Relaxed structures: Im-3m Li(100) on Pnnm CrB4(101)

5 cells of Li(100) on 2 of CrB4(101), with [012] along [1-1-1]; the film is strained by +0.1% and −0.8% in the plane and +0.7% along its normal. The learned potential PET-MAD placed the film on the substrate, for up to three pairs of terminations. DFT then relaxed up to 6 Å on each side of the interface, with the rest of the substrate held and the rest of the film rigid, and the same atoms of each slab alone.

The interface (B80Cr20Li35), relaxed in r2SCAN+rVV10:
135
Lattice="5.4516 5.4993 0 -5.4516 5.4993 0 0 0 35.84" pbc="T T F"
B -0.941 2.125 6.763
B -1.78 4.875 6.765
B 3.671 4.875 6.765
B -0.941 7.624 6.763
B 0.681 2.382 6.93
B -3.4 5.134 6.932
B 2.052 5.134 6.932
B 0.681 7.881 6.93
Cr 0 0.33 7.243
Cr -2.72 3.079 7.24
Cr 2.731 3.079 7.24
Cr 0 5.829 7.243
B -0.724 3.733 7.445
B -1.999 6.481 7.445
B 3.453 6.481 7.445
B -0.724 9.232 7.445
B 0.976 3.998 7.612
B -3.697 6.746 7.61
B 1.755 6.746 7.61
B 0.975 9.497 7.612
B -1.737 3.457 9.011
B -0.987 6.208 9.012
B 4.465 6.208 9.012
B -1.737 8.957 9.011
B 0.707 1 9.181
B -3.43 3.751 9.183
B 2.022 3.751 9.183
B 0.707 6.499 9.181
Cr -0.001 4.406 9.597
Cr -2.724 7.156 9.596
Cr 2.728 7.156 9.596
Cr -0.001 9.905 9.597
B -0.712 2.298 9.977
B -2.014 5.049 9.976
B 3.438 5.049 9.976
B -0.712 7.797 9.977
B 0.983 2.567 10.127
B -3.708 5.315 10.126
B 1.743 5.315 10.126
B 0.983 8.066 10.127
B -1.744 2.036 11.447
B -0.982 4.786 11.447
B 4.47 4.786 11.447
B -1.744 7.535 11.447
B 2.009 2.287 11.598
B -4.734 5.036 11.598
B 0.717 5.036 11.598
B 2.009 7.786 11.598
Cr 0 2.944 11.996
Cr -2.726 5.694 11.996
Cr 2.726 5.694 11.996
Cr 0 8.443 11.996
B -0.717 0.851 12.393
B -2.009 3.601 12.393
B 3.443 3.601 12.393
B -0.717 6.351 12.393
B 0.982 1.102 12.544
B -3.708 3.852 12.544
B 1.744 3.852 12.544
B 0.982 6.601 12.544
B -0.982 3.315 13.886
B -1.745 6.065 13.883
B 3.706 6.067 13.886
B -0.98 8.817 13.884
B 0.72 3.559 14.022
B -3.447 6.307 14.023
B 2.005 6.309 14.024
B 0.722 9.059 14.024
Cr 0.001 1.471 14.421
Cr -2.727 4.221 14.422
Cr 2.724 4.222 14.419
Cr 0.001 6.971 14.419
B -2.002 2.14 14.828
B -0.724 4.889 14.821
B 4.727 4.89 14.823
B -2.002 7.639 14.819
B 1.746 2.388 14.966
B -4.471 5.139 14.973
B 0.98 5.138 14.969
B 1.746 7.887 14.973
B -0.971 1.848 16.382
B -1.754 4.602 16.375
B 3.694 4.605 16.38
B -0.973 7.347 16.37
B 0.743 2.068 16.478
B -3.46 4.828 16.499
B 1.984 4.824 16.486
B 0.738 7.576 16.482
Cr 0.01 0.01 16.799
Cr -2.729 2.764 16.811
Cr 2.717 2.764 16.796
Cr 0.008 5.513 16.799
B -0.734 3.451 17.208
B -2.004 6.19 17.203
B 3.455 6.194 17.227
B -0.721 8.937 17.183
B 0.912 3.675 17.307
B -3.649 6.436 17.331
B 1.804 6.433 17.327
B 0.922 9.182 17.326
Li 0.376 1.952 18.762
Li 2.143 4.726 18.791
Li 0.432 7.465 18.762
Li -3.276 4.726 18.864
Li -2.183 7.384 19.213
Li -0.728 10.069 19.189
Li -0.605 4.607 19.275
Li 3.172 7.301 19.335
Li 1.142 6.042 21.36
Li -4.37 6.141 21.412
Li 1.847 3.232 21.469
Li 0.629 8.912 21.629
Li 3.691 5.359 21.779
Li -1.397 6.583 21.767
Li -1.505 3.22 21.856
Li -0.453 0.966 23.865
Li 0.638 4.265 23.865
Li -2.633 5.365 23.865
Li 1.728 7.565 23.865
Li -1.543 8.665 23.865
Li 1.728 2.067 25.561
Li -1.543 3.167 25.561
Li 2.818 5.367 25.561
Li -0.453 6.467 25.561
Li 0.637 9.766 25.561
Li -0.451 0.972 27.252
Li 0.64 4.271 27.252
Li -2.631 5.371 27.252
Li 1.73 7.571 27.252
Li -1.541 8.671 27.252
Li 1.73 2.071 29.113
Li -1.541 3.171 29.113
Li 2.82 5.37 29.113
Li -0.451 6.47 29.113
Li 0.64 9.77 29.113

The strained slab of Im-3m Li(100) alone (Li35), relaxed in r2SCAN+rVV10:
35
Lattice="5.4516 5.4993 0 -5.4516 5.4993 0 0 0 24" pbc="T T F"
Li 1.714 2.082 6.506
Li -1.556 3.182 6.506
Li 2.805 5.382 6.506
Li -0.466 6.482 6.506
Li 0.624 9.781 6.506
Li -0.467 0.981 8.491
Li 0.624 4.281 8.491
Li -2.647 5.38 8.491
Li 1.714 7.58 8.491
Li -1.557 8.68 8.491
Li 1.714 2.08 10.325
Li -1.557 3.18 10.325
Li 2.804 5.38 10.325
Li -0.467 6.479 10.325
Li 0.624 9.779 10.325
Li -0.467 0.979 12.001
Li 0.623 4.279 12.001
Li -2.648 5.379 12.001
Li 1.714 7.578 12.001
Li -1.557 8.678 12.001
Li 1.713 2.081 13.697
Li -1.558 3.181 13.697
Li 2.804 5.38 13.697
Li -0.467 6.48 13.697
Li 0.623 9.78 13.697
Li -0.465 0.985 15.388
Li 0.625 4.285 15.388
Li -2.646 5.385 15.388
Li 1.716 7.584 15.388
Li -1.555 8.684 15.388
Li 1.716 2.084 17.249
Li -1.556 3.184 17.249
Li 2.806 5.384 17.249
Li -0.465 6.484 17.249
Li 0.625 9.783 17.249
